Relaxed surfaces of Sc2S3 (C2/m)

Miller indices refer to the conventional cell with roughly a = 6.4 Å, b = 11.1 Å, c = 6.4 Å, beta = 109.5°. A slab's termination, or an adsorbate's site, needn't be the most stable one. Unless it was free, the lattice is the bulk crystal's, which may come from another functional.

A (10-1) slab (24 S and 16 Sc atoms), relaxed in r2SCAN+rVV10:
40
Lattice="7.3314 0 0 0 11.0291 0 0 0 22.778" pbc="T T F"
S 1.919 3.775 7.16
S 1.919 7.254 7.16
S 5.292 0 7.412
S 1.886 0 7.54
S 5.482 3.754 7.5
S 5.482 7.275 7.5
Sc 3.581 1.843 7.59
Sc 0.155 5.515 7.645
Sc 3.581 9.186 7.59
Sc 3.62 5.515 7.68
Sc 5.508 0 9.92
Sc 1.818 0 10.025
S 3.697 1.823 10.056
S 7.315 1.797 10.144
Sc 5.55 3.663 10.075
S 0.006 5.515 10.096
Sc 5.55 7.366 10.075
S 3.697 9.206 10.056
S 7.315 9.232 10.144
S 3.756 5.515 10.168
S 1.795 0 12.61
S 5.568 3.718 12.634
S 5.568 7.312 12.634
S 5.545 0 12.682
Sc 0.001 1.852 12.703
S 1.854 3.691 12.722
S 1.854 7.338 12.722
Sc 0.001 9.178 12.703
Sc 3.733 5.515 12.753
Sc 0.044 5.515 12.858
Sc 1.931 0 15.098
Sc 5.397 0 15.133
Sc 1.97 3.672 15.188
S 3.665 5.515 15.238
Sc 1.97 7.357 15.188
S 0.069 1.76 15.278
S 0.069 9.269 15.278
S 0.26 5.515 15.366
S 3.632 1.74 15.618
S 3.632 9.289 15.618

A (131) slab (24 S and 16 Sc atoms), relaxed in r2SCAN+rVV10:
40
Lattice="8.197 0 0 3.2415 9.865 0 0 0 22.7805" pbc="T T F"
S 4.456 9.313 7.133
S 6.047 6.246 7.206
S 4.615 1.163 7.465
S 7.702 2.833 7.532
S 3.023 4.575 7.51
S 9.39 7.895 7.505
Sc 5.387 3.815 7.615
Sc 3.689 6.974 7.631
Sc 6.808 8.595 7.634
Sc 7.099 0.422 7.656
Sc 4.5 1.247 10.038
Sc 7.811 2.896 10.027
Sc 2.855 4.525 10.028
S 6.941 0.43 10.112
S 5.331 3.659 10.081
S 8.608 5.309 10.139
S 3.594 6.987 10.129
Sc 9.373 7.77 10.079
S 6.96 8.668 10.105
S 2.069 2.091 10.153
S 2.831 4.555 12.642
S 9.369 7.774 12.628
S 4.478 1.197 12.675
Sc 2.066 2.095 12.702
S 7.844 2.878 12.652
S 6.108 6.206 12.7
Sc 6.938 8.618 12.742
S 4.498 9.435 12.669
Sc 8.583 5.339 12.753
Sc 3.627 6.969 12.753
Sc 4.631 1.27 15.146
Sc 7.749 2.891 15.149
Sc 4.339 9.443 15.125
Sc 6.051 6.05 15.166
S 3.737 7.032 15.248
S 2.049 1.97 15.275
S 8.416 5.29 15.271
S 6.823 8.702 15.315
S 6.982 0.552 15.648
S 5.392 3.619 15.574

A (010) slab (18 S and 12 Sc atoms), relaxed in r2SCAN+rVV10:
30
Lattice="6.3354 0 0 2.1339 6.0081 0 0 0 29.6204" pbc="T T F"
S 5.159 1.393 7.457
S 3.311 4.615 7.457
Sc 3.168 0 7.718
Sc 0 0 9.239
Sc 4.235 3.004 9.198
S 2.11 1.487 9.334
S 6.359 4.522 9.334
S 5.22 1.506 11.068
S 3.25 4.502 11.068
Sc 3.168 0 11.201
Sc 4.235 3.004 12.936
S 2.159 1.506 13.016
S 6.31 4.502 13.016
Sc 3.168 0 14.81
S 5.275 1.571 14.81
Sc 1.067 3.004 14.81
S 3.194 4.437 14.81
S 2.159 1.506 16.604
S 6.31 4.502 16.604
Sc 4.235 3.004 16.684
Sc 3.168 0 18.42
S 5.22 1.506 18.553
S 3.25 4.502 18.553
S 2.11 1.487 20.286
S 6.359 4.522 20.286
Sc 0 0 20.382
Sc 4.235 3.004 20.422
Sc 3.168 0 21.903
S 5.159 1.393 22.164
S 3.311 4.615 22.164

A (001) slab (36 S and 24 Sc atoms), relaxed in r2SCAN+rVV10:
60
Lattice="6.3697 0 0 -0.0122 11.0396 0 0 0 32.81" pbc="T T F"
Sc 4.813 2.78 7.891
S 3.733 0.976 8.925
S 3.718 4.549 8.924
S 0.523 2.767 8.965
S 0.521 6.396 9.019
S 3.674 8.273 8.981
S 0.522 10.165 8.969
Sc 5.809 8.291 10.282
Sc 2.596 6.544 10.39
Sc 2.597 10.026 10.353
Sc 5.898 0.808 10.475
Sc 5.902 4.708 10.518
Sc 2.677 2.73 10.573
S 1.606 0.859 11.887
S 4.769 2.814 11.909
S 1.67 4.594 11.887
S 4.713 6.415 11.882
S 1.534 8.32 11.883
S 4.801 10.11 11.874
Sc 3.741 4.635 13.431
Sc 0.493 10.078 13.412
S 5.863 0.865 14.925
S 2.587 10.109 14.947
S 2.684 2.807 14.959
S 5.799 4.598 14.967
S 2.682 6.389 14.951
S 5.854 8.305 14.957
Sc 1.593 0.922 16.387
Sc 4.778 2.754 16.405
Sc 1.593 4.585 16.423
Sc 4.789 6.433 16.423
Sc 1.587 8.273 16.405
Sc 4.755 10.114 16.387
S 3.757 0.909 17.843
S 0.502 2.7 17.851
S 3.693 4.642 17.885
S 0.587 6.438 17.863
S 3.69 8.242 17.853
S 0.492 10.157 17.859
Sc 5.814 0.872 19.379
Sc 2.681 6.469 19.398
S 1.516 0.913 20.923
S 4.787 2.693 20.901
S 1.58 4.648 20.923
S 4.742 6.437 20.936
S 1.64 8.226 20.927
S 4.83 10.132 20.928
Sc 0.509 2.777 22.237
Sc 3.654 0.8 22.292
Sc 3.658 4.699 22.335
Sc 0.578 10.003 22.42
Sc 0.577 6.521 22.457
Sc 3.735 8.256 22.528
S 2.663 2.74 23.845
S 2.652 6.381 23.841
S 5.87 8.274 23.829
S 2.653 10.151 23.791
S 5.837 0.959 23.886
S 5.823 4.531 23.885
Sc 4.743 2.727 24.919
